Relaxed structures from a DFT study of these cases:
- interstitial N in RhSi (Pnma)
- off-center N on Si's site in RhSi (Pnma)
- off-center N on Rh's site in RhSi (Pnma)

They can include metastable forms and reference structures, such as a clean host or a free molecule. Learned potentials proposed many of the starting structures, and made any amorphous part.

A periodic cell (NRh96Si96), relaxed in r2SCAN:
193
Lattice="-11.0899 9.2842 0 11.0899 9.2842 0 0 -9.2842 -12.7443" pbc="T T T"
Si 1.745 -6.972 -12.374
Si -3.805 -3.882 -12.401
Si 1.762 -3.885 -12.387
Si -9.352 -0.774 -12.365
Si -3.77 -0.774 -12.358
Si 1.765 -0.774 -12.397
Si 7.293 -0.774 -12.366
Si -3.805 2.335 -12.401
Si 1.762 2.337 -12.387
Si 7.291 2.337 -12.367
Si -3.799 5.4 -12.367
Si 1.745 5.424 -12.374
Rh 0.025 -2.353 -11.484
Rh 5.56 -2.334 -11.472
Rh 0.025 0.806 -11.484
Rh 5.56 0.787 -11.472
Rh 0.017 -5.426 -11.449
Rh -5.538 -2.317 -11.446
Rh -5.538 0.769 -11.446
Rh -5.533 3.849 -11.449
Rh 0.017 3.878 -11.449
Rh 5.557 3.888 -11.449
Rh 0.002 6.96 -11.448
Rh 0.002 10.061 -11.448
Rh -2.757 -2.405 -10.88
Rh 2.797 -2.33 -10.873
Rh 2.797 0.783 -10.873
Rh -2.757 0.858 -10.88
Rh -2.753 -5.404 -10.834
Rh 2.786 -5.424 -10.842
Rh -8.316 0.778 -10.837
Rh 8.326 0.795 -10.842
Rh -2.753 3.856 -10.834
Rh 2.786 3.876 -10.842
Rh -2.764 6.942 -10.842
Rh 2.774 6.958 -10.837
Si -0.999 -0.774 -10.04
Si -1.009 -3.869 -9.92
Si -6.593 -0.774 -9.92
Si 4.544 -0.774 -9.946
Si -6.57 2.316 -9.914
Si -1.009 2.321 -9.92
Si 4.533 2.324 -9.928
Si 10.073 2.323 -9.912
Si -6.557 5.413 -9.928
Si -1.017 5.414 -9.912
Si 4.52 5.421 -9.914
Si -1.021 8.511 -9.917
Si 1.022 -5.402 -9.186
Si -4.539 -2.328 -9.215
Si 1.041 -2.32 -9.232
Si -4.539 0.78 -9.215
Si 1.041 0.772 -9.232
Si 6.566 0.778 -9.199
Si -4.524 3.855 -9.186
Si 1.022 3.855 -9.186
Si 6.566 3.882 -9.186
Si -4.524 6.959 -9.199
Si 1.009 6.96 -9.179
Si 1.009 10.061 -9.179
Rh -2.823 -0.774 -8.553
Rh 2.797 -0.774 -8.298
Rh -8.332 2.334 -8.261
Rh 2.765 2.303 -8.277
Rh 8.309 2.344 -8.263
Rh -8.325 5.434 -8.277
Rh -2.781 5.392 -8.263
Rh 2.758 5.403 -8.261
Rh -2.779 8.511 -8.27
Rh 2.73 8.511 -8.266
Rh -2.774 2.27 -8.234
Rh 8.316 5.467 -8.234
Rh -0.012 -3.832 -7.676
Rh -5.61 -0.774 -7.656
Rh 0.017 -0.774 -7.746
Rh 5.553 -0.774 -7.673
Rh -5.551 2.315 -7.666
Rh -0.012 2.285 -7.676
Rh 5.536 2.324 -7.669
Rh -5.554 5.413 -7.669
Rh -0.011 5.392 -7.655
Rh 5.539 5.422 -7.666
Rh -0.011 11.629 -7.655
Rh -0.018 8.511 -7.649
Si -1.726 -2.278 -6.683
Si -1.726 0.731 -6.683
Si 3.804 0.759 -6.745
Si -7.297 3.883 -6.739
Si -1.748 3.859 -6.739
Si 3.793 3.854 -6.739
Si 9.342 3.878 -6.739
Si -7.286 6.978 -6.745
Si -1.746 6.96 -6.744
Si 3.77 6.953 -6.734
Si -1.746 10.062 -6.744
Si 3.77 10.068 -6.734
N -2.708 -0.774 -6.544
Si 1.748 -0.774 -6.048
Si -3.783 2.326 -5.998
Si 1.752 2.289 -6.022
Si 7.303 2.314 -6.017
Si -9.338 5.448 -6.022
Si -3.787 5.423 -6.017
Si 1.75 5.39 -5.999
Si 7.307 5.411 -5.998
Si -3.778 8.511 -6.014
Si 1.758 8.511 -5.984
Si 1.75 11.631 -5.999
Si 6.902 8.511 -5.655
Rh 0.013 -2.302 -5.08
Rh 0.013 0.755 -5.08
Rh 0.01 3.83 -5.085
Rh 5.552 3.798 -5.077
Rh -5.538 3.939 -5.077
Rh 5.524 6.771 -5.068
Rh -5.527 6.979 -5.085
Rh 0.012 6.951 -5.08
Rh -5.527 10.042 -5.085
Rh 0.012 10.07 -5.08
Rh 5.524 10.25 -5.068
Rh 0.01 13.192 -5.085
Rh 2.785 0.747 -4.476
Rh 2.774 3.818 -4.477
Rh -8.316 3.919 -4.477
Rh -2.761 3.874 -4.478
Rh 8.329 3.863 -4.478
Rh 2.78 6.925 -4.474
Rh -8.304 6.99 -4.476
Rh -2.754 6.958 -4.48
Rh -2.754 10.063 -4.48
Rh 2.78 10.096 -4.474
Rh -2.78 0.85 -4.33
Rh 8.31 6.886 -4.33
Si -1.008 5.405 -3.557
Si -1.007 8.511 -3.559
Si 4.532 8.511 -3.611
Si -1.008 11.616 -3.557
Si -1.062 -0.774 -3.524
Si -1.022 2.326 -3.526
Si 4.515 2.28 -3.542
Si 4.495 5.322 -3.506
Si -6.575 5.457 -3.542
Si -6.562 8.511 -3.538
Si 4.495 11.699 -3.506
Si -1.022 14.695 -3.526
Si 1.016 0.759 -2.818
Si 1.013 3.848 -2.823
Si 6.561 3.832 -2.826
Si -4.529 3.905 -2.826
Si 6.524 6.927 -2.767
Si -10.074 6.978 -2.818
Si -4.513 6.977 -2.823
Si 1.023 6.957 -2.82
Si -4.513 10.044 -2.823
Si 1.023 10.064 -2.82
Si 6.524 10.094 -2.767
Si 1.013 13.173 -2.823
Rh 2.752 2.293 -1.89
Rh -2.796 2.38 -1.857
Rh -2.787 5.409 -1.907
Rh 2.747 5.377 -1.892
Rh -8.333 8.511 -1.887
Rh -2.774 8.511 -1.902
Rh 2.767 8.511 -1.914
Rh 8.283 8.511 -1.861
Rh -2.787 11.612 -1.907
Rh 2.747 11.644 -1.892
Rh -2.796 14.641 -1.857
Rh 2.752 14.728 -1.89
Rh -0.025 -0.774 -1.283
Rh -0.018 2.31 -1.285
Rh -0.013 5.4 -1.296
Rh 5.519 5.351 -1.276
Rh -5.566 5.45 -1.288
Rh -5.551 8.511 -1.28
Rh -0.007 8.511 -1.298
Rh 5.526 8.511 -1.305
Rh -5.566 11.571 -1.288
Rh -0.013 11.621 -1.296
Rh 5.519 11.67 -1.276
Rh -0.018 14.711 -1.285
Si 3.782 3.836 -0.351
Si -1.752 6.956 -0.378
Si 3.792 6.954 -0.391
Si -1.752 10.065 -0.378
Si 3.792 10.067 -0.391
Si 9.321 10.067 -0.361
Si 3.782 13.185 -0.351
Si -1.769 16.238 -0.361
Si -1.741 3.883 -0.347
Si -7.306 6.977 -0.347
Si -7.306 10.044 -0.347
Si -1.741 13.138 -0.347

A periodic cell (NRh96Si95), relaxed in r2SCAN:
192
Lattice="-11.0899 9.2842 0 11.0899 9.2842 0 0 -9.2842 -12.7443" pbc="T T T"
Si 1.756 -6.97 -12.381
Si -3.784 -3.884 -12.37
Si 1.741 -3.866 -12.374
Si 7.329 -0.926 -12.435
Si -9.36 -0.786 -12.41
Si -3.784 -0.758 -12.37
Si 1.741 -0.776 -12.374
Si 1.756 2.328 -12.381
Si 7.299 2.276 -12.378
Si -3.791 2.366 -12.378
Si 1.73 5.428 -12.41
Si -3.761 5.568 -12.435
Rh 0.006 -5.444 -11.456
Rh -5.527 -2.321 -11.464
Rh -0.002 -2.321 -11.456
Rh -5.533 0.797 -11.461
Rh 0.006 0.802 -11.456
Rh 5.557 3.845 -11.461
Rh 0.011 3.91 -11.474
Rh 0.011 10.016 -11.474
Rh 5.555 -2.321 -11.413
Rh 5.56 0.733 -11.446
Rh -5.53 3.909 -11.446
Rh 0 6.963 -11.392
Rh -2.764 -5.465 -10.858
Rh -2.764 -2.321 -10.852
Rh 8.324 0.673 -10.892
Rh -8.307 0.759 -10.861
Rh -2.764 0.823 -10.858
Rh 2.783 3.883 -10.861
Rh -2.766 3.969 -10.892
Rh 2.788 6.963 -10.872
Rh 2.778 -5.411 -10.849
Rh 2.765 -2.321 -10.833
Rh 2.778 0.769 -10.849
Rh -2.746 6.963 -10.697
Si -1.023 -3.882 -9.938
Si -6.558 -0.769 -9.941
Si -1.023 -0.761 -9.938
Si 4.511 -0.775 -9.901
Si -6.565 2.337 -9.937
Si 4.525 2.305 -9.937
Si 10.065 2.287 -9.936
Si -1.025 2.355 -9.936
Si -6.579 5.417 -9.901
Si -1.023 5.41 -9.895
Si 4.532 5.411 -9.941
Si -1.023 8.517 -9.895
Si 1.01 -5.427 -9.2
Si -4.526 -2.321 -9.202
Si 1.001 -2.321 -9.191
Si -4.528 0.785 -9.205
Si 1.01 0.785 -9.2
Si 6.561 0.764 -9.202
Si -4.529 3.879 -9.202
Si 1.024 3.875 -9.202
Si 6.562 3.857 -9.205
Si 1.031 6.963 -9.211
Si 1.024 10.051 -9.202
Si -4.529 6.963 -9.134
Rh -2.784 -0.757 -8.283
Rh 2.754 -0.771 -8.257
Rh -8.33 2.321 -8.276
Rh -2.788 2.343 -8.281
Rh 2.76 2.321 -8.276
Rh 8.302 2.299 -8.281
Rh -8.336 5.413 -8.257
Rh 2.765 5.414 -8.281
Rh 8.306 5.4 -8.283
Rh 2.765 8.512 -8.281
Rh -2.788 5.387 -8.235
Rh -2.788 8.539 -8.235
Rh -0.014 -3.884 -7.671
Rh -5.555 -0.766 -7.678
Rh -0.014 -0.758 -7.671
Rh -5.557 2.322 -7.666
Rh -0.014 2.338 -7.667
Rh 5.533 2.32 -7.666
Rh -0.01 5.426 -7.665
Rh 5.535 5.409 -7.678
Rh -0.01 8.5 -7.665
Rh -0.014 11.588 -7.667
Rh 5.528 -0.764 -7.643
Rh -5.562 5.406 -7.643
Si -1.749 -2.321 -6.767
Si 3.791 6.963 -6.751
Si -1.748 0.782 -6.745
Si 3.79 0.78 -6.733
Si -7.3 3.862 -6.733
Si -1.75 3.862 -6.719
Si 3.796 3.869 -6.742
Si 9.342 3.86 -6.745
Si -7.303 6.963 -6.724
Si -1.76 6.963 -6.724
Si -1.75 10.064 -6.719
Si 3.796 10.057 -6.742
Si -3.791 -0.772 -6.03
Si 1.753 -0.772 -6.001
Si -3.794 2.313 -6.006
Si 1.753 2.325 -6.013
Si 7.296 2.329 -6.006
Si -9.337 5.414 -6.001
Si -3.792 5.408 -5.984
Si 1.758 5.418 -6.015
Si 7.299 5.414 -6.03
Si -3.792 8.519 -5.984
Si 1.758 8.508 -6.015
Si 1.753 11.601 -6.013
Rh 0.013 -2.321 -5.11
Rh 0.015 0.777 -5.084
Rh -5.53 3.851 -5.075
Rh 0.017 3.874 -5.081
Rh 5.564 3.885 -5.08
Rh -5.533 6.963 -5.071
Rh 0.011 6.963 -5.079
Rh 5.557 6.963 -5.1
Rh 5.564 10.041 -5.08
Rh -5.53 10.076 -5.075
Rh 0.017 10.052 -5.081
Rh 0.015 13.149 -5.084
Rh -2.751 0.755 -4.476
Rh 2.793 0.787 -4.478
Rh -2.757 3.847 -4.464
Rh -8.296 3.855 -4.478
Rh 2.788 3.872 -4.48
Rh 8.339 3.887 -4.476
Rh -8.309 6.963 -4.47
Rh -2.763 6.963 -4.461
Rh 2.782 6.963 -4.482
Rh 8.332 6.963 -4.509
Rh -2.757 10.08 -4.464
Rh 2.788 10.054 -4.48
Si -1.009 -0.8 -3.567
Si 4.515 5.423 -3.555
Si 4.515 8.503 -3.555
Si -1.009 14.726 -3.567
Si -1.01 2.323 -3.55
Si 4.537 2.338 -3.545
Si -6.554 5.411 -3.549
Si -1.022 5.416 -3.547
Si -6.554 8.515 -3.549
Si -1.022 8.511 -3.547
Si -1.01 11.603 -3.55
Si 4.537 11.589 -3.545
Si 6.554 6.963 -2.864
Si 1.043 0.79 -2.831
Si -4.525 3.847 -2.81
Si 1.022 3.874 -2.821
Si 6.587 3.904 -2.815
Si -10.091 6.963 -2.792
Si -4.525 6.963 -2.805
Si 1.012 6.963 -2.821
Si 6.587 10.022 -2.815
Si -4.525 10.079 -2.81
Si 1.022 10.052 -2.821
Si 1.043 13.136 -2.831
Rh -2.776 2.293 -1.89
Rh 2.768 2.338 -1.897
Rh -2.782 5.403 -1.89
Rh 2.753 5.428 -1.896
Rh -8.312 8.507 -1.901
Rh -2.782 8.523 -1.89
Rh 2.753 8.498 -1.896
Rh 8.307 8.485 -1.934
Rh -2.776 11.633 -1.89
Rh 2.768 11.588 -1.897
Rh -2.783 14.726 -1.934
Rh 2.778 14.704 -1.901
Rh -0.003 -0.675 -1.358
Rh -0.003 14.601 -1.358
Rh -0.009 2.327 -1.293
Rh -5.544 5.399 -1.286
Rh -0.017 5.411 -1.287
Rh 5.528 5.44 -1.295
Rh -5.544 8.527 -1.286
Rh -0.017 8.515 -1.287
Rh 5.528 8.486 -1.295
Rh -5.55 11.649 -1.288
Rh -0.009 11.599 -1.293
Rh 5.54 11.562 -1.288
Si -1.757 3.851 -0.365
Si 3.793 3.885 -0.357
Si -7.283 6.963 -0.379
Si -1.763 6.963 -0.366
Si 3.793 10.041 -0.357
Si 9.34 10.013 -0.386
Si -7.294 10.061 -0.375
Si -1.757 10.075 -0.365
Si 3.796 13.15 -0.375
Si -1.75 13.197 -0.386
Si 3.783 6.963 -0.34
N 8.458 6.963 -0.202

A periodic cell (NRh95Si96), relaxed in r2SCAN:
192
Lattice="-11.0899 9.2842 0 11.0899 9.2842 0 0 -9.2842 -12.7443" pbc="T T T"
Si 1.768 -6.991 -12.39
Si -3.786 -3.881 -12.358
Si 1.75 -3.878 -12.362
Si -9.328 -0.787 -12.394
Si -3.786 -0.761 -12.358
Si 1.75 -0.764 -12.362
Si 7.295 -0.79 -12.395
Si -3.802 2.349 -12.402
Si 1.768 2.349 -12.39
Si 7.288 2.293 -12.402
Si -3.795 5.432 -12.395
Si 1.762 5.429 -12.394
Rh 0.021 -5.477 -11.463
Rh 5.553 -2.321 -11.451
Rh -5.532 0.774 -11.451
Rh 0.021 0.835 -11.463
Rh 5.555 0.766 -11.457
Rh -5.535 3.876 -11.457
Rh 0.02 3.893 -11.457
Rh 5.558 3.868 -11.451
Rh 0.017 6.963 -11.468
Rh 0.02 10.033 -11.457
Rh -5.514 -2.321 -11.436
Rh 0.009 -2.321 -11.437
Rh -2.758 -5.497 -10.881
Rh 2.788 -5.445 -10.852
Rh -8.293 0.744 -10.857
Rh 8.33 0.748 -10.863
Rh 2.788 0.803 -10.852
Rh -2.758 0.855 -10.881
Rh -2.76 3.895 -10.863
Rh 2.797 3.899 -10.857
Rh -2.76 6.963 -10.853
Rh 2.804 6.963 -10.852
Rh -2.743 -2.321 -10.835
Rh 2.775 -2.321 -10.836
Si -0.997 -3.919 -9.968
Si -0.997 -0.723 -9.968
Si -6.517 -0.784 -9.89
Si 4.511 -0.772 -9.925
Si -6.562 2.318 -9.924
Si 4.528 2.324 -9.924
Si 10.07 2.285 -9.916
Si -1.02 2.357 -9.916
Si -6.579 5.414 -9.925
Si -1.019 5.428 -9.922
Si 4.573 5.427 -9.89
Si -1.019 8.498 -9.922
Si 1.03 -5.472 -9.208
Si 1.007 -2.321 -9.164
Si -4.534 0.799 -9.198
Si 1.03 0.83 -9.208
Si 6.554 0.758 -9.202
Si 6.555 3.843 -9.198
Si -4.536 3.884 -9.202
Si 1.037 3.902 -9.204
Si -4.539 6.963 -9.201
Si 1.04 6.963 -9.209
Si 1.037 10.024 -9.204
Si -4.433 -2.321 -9.133
Rh -2.743 -0.576 -8.364
Rh 8.346 5.218 -8.364
Rh 2.756 -0.745 -8.271
Rh 8.303 2.244 -8.264
Rh -8.32 2.28 -8.268
Rh -2.787 2.398 -8.264
Rh 2.77 2.362 -8.268
Rh -8.334 5.387 -8.271
Rh -2.789 5.429 -8.267
Rh 2.789 5.43 -8.266
Rh -2.789 8.497 -8.267
Rh 2.789 8.496 -8.266
Rh 0.008 -3.954 -7.666
Rh 5.52 -0.784 -7.662
Rh 0.008 -0.688 -7.666
Rh -5.555 2.331 -7.653
Rh 5.535 2.311 -7.653
Rh -0.005 2.385 -7.666
Rh -5.57 5.426 -7.662
Rh -0.004 5.44 -7.663
Rh -0.004 8.486 -7.663
Rh -0.005 11.541 -7.666
Rh -5.494 -0.786 -7.624
Rh 5.596 5.428 -7.624
Si -1.703 -2.321 -7.242
Si -7.349 6.963 -6.753
Si -1.76 0.82 -6.725
Si 3.78 0.788 -6.737
Si 9.33 3.822 -6.725
Si -7.31 3.854 -6.737
Si -1.748 3.903 -6.719
Si 3.832 3.892 -6.728
Si -1.759 6.963 -6.723
Si 3.836 6.963 -6.73
Si -1.748 10.023 -6.719
Si 3.832 10.034 -6.728
Si 1.725 -0.737 -6.002
Si -3.796 2.345 -6.005
Si 7.294 2.297 -6.005
Si 1.762 2.36 -6.01
Si -9.365 5.379 -6.002
Si -3.821 5.428 -6.007
Si 1.767 5.436 -6.014
Si -3.821 8.499 -6.007
Si 1.767 8.49 -6.014
Si 1.762 11.566 -6.01
Si -3.615 -0.929 -5.854
Si 7.475 5.571 -5.854
N 8.674 6.963 -5.64
Rh -0.236 -2.321 -5.059
Rh 0.015 0.838 -5.097
Rh -5.543 3.867 -5.083
Rh 0.019 3.914 -5.076
Rh 5.583 3.891 -5.064
Rh -5.593 6.963 -5.08
Rh -0.002 6.963 -5.07
Rh 5.589 6.963 -5.076
Rh 0.019 10.012 -5.076
Rh 5.583 10.036 -5.064
Rh -5.543 10.059 -5.083
Rh 0.015 13.088 -5.097
Rh -2.748 0.842 -4.479
Rh 2.78 0.8 -4.478
Rh -8.31 3.842 -4.478
Rh 8.342 3.8 -4.479
Rh -2.763 3.912 -4.469
Rh 2.795 3.902 -4.472
Rh -8.422 6.963 -4.511
Rh -2.789 6.963 -4.468
Rh 2.77 6.963 -4.466
Rh -2.763 10.014 -4.469
Rh 2.795 10.024 -4.472
Si -1.035 -0.699 -3.558
Si 4.534 2.345 -3.562
Si -6.588 5.41 -3.556
Si -6.588 8.517 -3.556
Si 4.534 11.581 -3.562
Si -1.035 14.625 -3.558
Si -1.012 2.363 -3.546
Si -1.026 5.431 -3.525
Si 4.535 5.44 -3.546
Si -1.026 8.495 -3.525
Si 4.535 8.486 -3.546
Si -1.012 11.563 -3.546
Si 6.626 6.963 -2.876
Si 1.017 0.781 -2.832
Si -4.533 3.863 -2.819
Si 1.03 3.88 -2.814
Si 6.571 3.897 -2.83
Si -10.153 6.963 -2.846
Si -4.549 6.963 -2.815
Si 1.017 6.963 -2.803
Si 1.03 10.047 -2.814
Si 6.571 10.029 -2.83
Si -4.533 10.063 -2.819
Si 1.017 13.145 -2.832
Rh -2.784 2.305 -1.901
Rh 2.765 2.321 -1.901
Rh -2.791 5.416 -1.88
Rh 2.759 5.423 -1.887
Rh -8.343 8.492 -1.914
Rh -2.791 8.51 -1.88
Rh 2.759 8.503 -1.887
Rh 8.302 8.505 -1.947
Rh -2.784 11.621 -1.901
Rh 2.765 11.605 -1.901
Rh -2.788 14.705 -1.947
Rh 2.747 14.718 -1.914
Rh -0.017 -0.762 -1.292
Rh -0.008 2.321 -1.296
Rh -5.56 5.409 -1.285
Rh -0.015 5.412 -1.271
Rh 5.534 5.439 -1.287
Rh -5.56 8.517 -1.285
Rh -0.015 8.515 -1.271
Rh 5.534 8.487 -1.287
Rh -5.558 11.625 -1.298
Rh -0.008 11.606 -1.296
Rh 5.532 11.586 -1.298
Rh -0.017 14.688 -1.292
Si -1.758 3.856 -0.369
Si 3.791 3.874 -0.369
Si -7.281 6.963 -0.363
Si -1.757 6.963 -0.353
Si 3.785 6.963 -0.35
Si -7.294 10.048 -0.379
Si -1.758 10.071 -0.369
Si 3.791 10.053 -0.369
Si 9.349 10.055 -0.369
Si -1.741 13.156 -0.369
Si 3.796 13.163 -0.379
Si -1.758 16.247 -0.385

A periodic cell (NRh95Si96), relaxed in r2SCAN:
192
Lattice="-11.0899 9.2842 0 11.0899 9.2842 0 0 -9.2842 -12.7443" pbc="T T T"
Si 1.751 -6.973 -12.383
Si -3.787 -3.868 -12.377
Si 1.756 -3.872 -12.378
Si -9.349 -0.779 -12.388
Si -3.787 -0.774 -12.377
Si 1.756 -0.77 -12.378
Si 7.291 -0.776 -12.377
Si -3.793 2.322 -12.388
Si 1.751 2.331 -12.383
Si 7.297 2.32 -12.388
Si -3.799 5.418 -12.377
Si 1.741 5.421 -12.388
Rh 0.012 -5.423 -11.456
Rh 0.014 -2.321 -11.457
Rh 5.554 -2.321 -11.454
Rh 0.012 0.781 -11.456
Rh 0.009 3.869 -11.454
Rh 0.004 6.963 -11.457
Rh 0.009 10.057 -11.454
Rh -5.532 -2.321 -11.442
Rh -5.533 0.767 -11.449
Rh 5.552 0.795 -11.448
Rh -5.538 3.847 -11.448
Rh 5.557 3.875 -11.449
Rh -2.761 -5.426 -10.856
Rh 2.785 -2.321 -10.85
Rh -2.761 0.784 -10.856
Rh 8.328 0.774 -10.856
Rh -2.762 3.868 -10.856
Rh -2.766 6.963 -10.852
Rh 2.78 -5.427 -10.849
Rh -2.759 -2.321 -10.845
Rh -8.308 0.763 -10.849
Rh 2.78 0.785 -10.849
Rh 2.782 3.879 -10.849
Rh 2.782 6.963 -10.848
Si -1.014 -3.869 -9.923
Si -6.565 -0.778 -9.913
Si -1.014 -0.773 -9.923
Si 4.525 -0.766 -9.929
Si -6.569 2.31 -9.917
Si -1.02 2.322 -9.921
Si 4.521 2.332 -9.917
Si 10.07 2.32 -9.921
Si -6.565 5.408 -9.929
Si -1.02 5.417 -9.924
Si 4.525 5.42 -9.913
Si -1.02 8.51 -9.924
Si 1.016 -5.411 -9.191
Si -4.519 -2.321 -9.171
Si 1.02 -2.321 -9.197
Si -4.52 0.766 -9.189
Si 1.016 0.769 -9.191
Si 6.561 0.778 -9.196
Si -4.529 3.864 -9.196
Si 1.017 3.868 -9.193
Si 6.57 3.876 -9.189
Si -4.531 6.963 -9.199
Si 1.017 6.963 -9.198
Si 1.017 10.058 -9.193
Rh -2.774 -0.767 -8.279
Rh 2.762 -0.773 -8.272
Rh -8.332 2.319 -8.264
Rh -2.786 2.322 -8.267
Rh 2.758 2.323 -8.264
Rh 8.304 2.32 -8.267
Rh -8.328 5.415 -8.272
Rh -2.785 5.415 -8.273
Rh 2.757 5.414 -8.267
Rh 8.316 5.41 -8.279
Rh -2.785 8.511 -8.273
Rh 2.757 8.513 -8.267
Rh -0.009 -3.863 -7.662
Rh -0.009 -0.78 -7.662
Rh 5.532 -0.774 -7.668
Rh -5.559 2.316 -7.657
Rh -0.012 2.321 -7.659
Rh 5.531 2.326 -7.657
Rh -5.557 5.416 -7.668
Rh -0.011 5.42 -7.661
Rh -0.011 8.506 -7.661
Rh -0.012 11.605 -7.659
Rh -5.566 -0.766 -7.64
Rh 5.524 5.408 -7.64
Si -1.799 -2.321 -6.682
Si -1.754 0.772 -6.731
Si 3.791 0.772 -6.736
Si -7.299 3.87 -6.736
Si -1.745 3.876 -6.74
Si 3.789 3.867 -6.728
Si 9.336 3.87 -6.731
Si -7.295 6.963 -6.736
Si -1.745 6.963 -6.74
Si 3.788 6.963 -6.737
Si -1.745 10.05 -6.74
Si 3.789 10.059 -6.728
Si 1.758 -0.781 -6.015
Si -3.769 -0.707 -6.008
Si 1.751 2.312 -6.001
Si 7.296 2.282 -6.011
Si -3.794 2.36 -6.011
Si 7.32 5.349 -6.008
Si -9.332 5.423 -6.015
Si -3.793 5.427 -6.019
Si 1.758 5.412 -6.004
Si -3.793 8.499 -6.019
Si 1.758 8.514 -6.004
Si 1.751 11.615 -6.001
N 7.8 6.963 -5.465
Rh 0.006 -2.321 -5.096
Rh 0.01 0.756 -5.089
Rh -5.533 3.885 -5.082
Rh 0.018 3.872 -5.081
Rh 5.566 3.869 -5.072
Rh -5.521 6.963 -5.085
Rh 0.023 6.963 -5.079
Rh -5.533 10.041 -5.082
Rh 0.018 10.055 -5.081
Rh 5.566 10.057 -5.072
Rh 0.01 13.171 -5.089
Rh 5.565 6.963 -5.035
Rh 2.784 0.759 -4.475
Rh -2.756 0.85 -4.476
Rh 8.333 3.792 -4.476
Rh -8.306 3.883 -4.475
Rh -2.754 3.903 -4.479
Rh 2.789 3.86 -4.473
Rh -8.286 6.963 -4.476
Rh -2.749 6.963 -4.478
Rh 2.799 6.963 -4.481
Rh -2.754 10.024 -4.479
Rh 2.789 10.067 -4.473
Si -1.098 -0.815 -3.609
Si -1.009 2.324 -3.553
Si 4.527 2.309 -3.55
Si -1.009 11.602 -3.553
Si 4.527 11.617 -3.55
Si -1.098 14.741 -3.609
Si -6.563 5.424 -3.543
Si -1.009 5.419 -3.544
Si 4.537 5.407 -3.537
Si -6.563 8.502 -3.543
Si -1.009 8.507 -3.544
Si 4.537 8.52 -3.537
Si -10.095 6.963 -2.854
Si 0.999 0.744 -2.834
Si -4.52 3.872 -2.821
Si 1.022 3.859 -2.817
Si 6.568 3.876 -2.828
Si -4.517 6.963 -2.822
Si 1.029 6.963 -2.819
Si 6.557 6.963 -2.774
Si -4.52 10.055 -2.821
Si 1.022 10.067 -2.817
Si 6.568 10.051 -2.828
Si 0.999 13.182 -2.834
Rh -2.782 2.311 -1.895
Rh 2.757 2.3 -1.898
Rh -2.781 5.413 -1.893
Rh 2.76 5.412 -1.899
Rh -8.337 8.499 -1.895
Rh -2.781 8.513 -1.893
Rh 2.76 8.515 -1.899
Rh 8.283 8.501 -1.949
Rh -2.782 11.615 -1.895
Rh 2.757 11.626 -1.898
Rh -2.807 14.71 -1.949
Rh 2.753 14.712 -1.895
Rh -0.029 -0.788 -1.296
Rh -0.013 2.299 -1.296
Rh -5.557 5.42 -1.286
Rh -0.009 5.412 -1.29
Rh 5.521 5.393 -1.262
Rh -5.557 8.506 -1.286
Rh -0.009 8.514 -1.29
Rh 5.521 8.533 -1.262
Rh -5.558 11.597 -1.293
Rh -0.013 11.627 -1.296
Rh 5.532 11.614 -1.293
Rh -0.029 14.714 -1.296
Si -1.751 3.862 -0.369
Si 3.784 3.853 -0.364
Si -7.298 6.963 -0.356
Si -1.752 6.963 -0.363
Si 3.789 6.963 -0.367
Si -7.299 10.047 -0.363
Si 9.339 10.046 -0.37
Si -1.751 10.065 -0.369
Si 3.784 10.073 -0.364
Si -1.751 13.165 -0.37
Si 3.791 13.164 -0.363
Si -1.774 16.247 -0.377
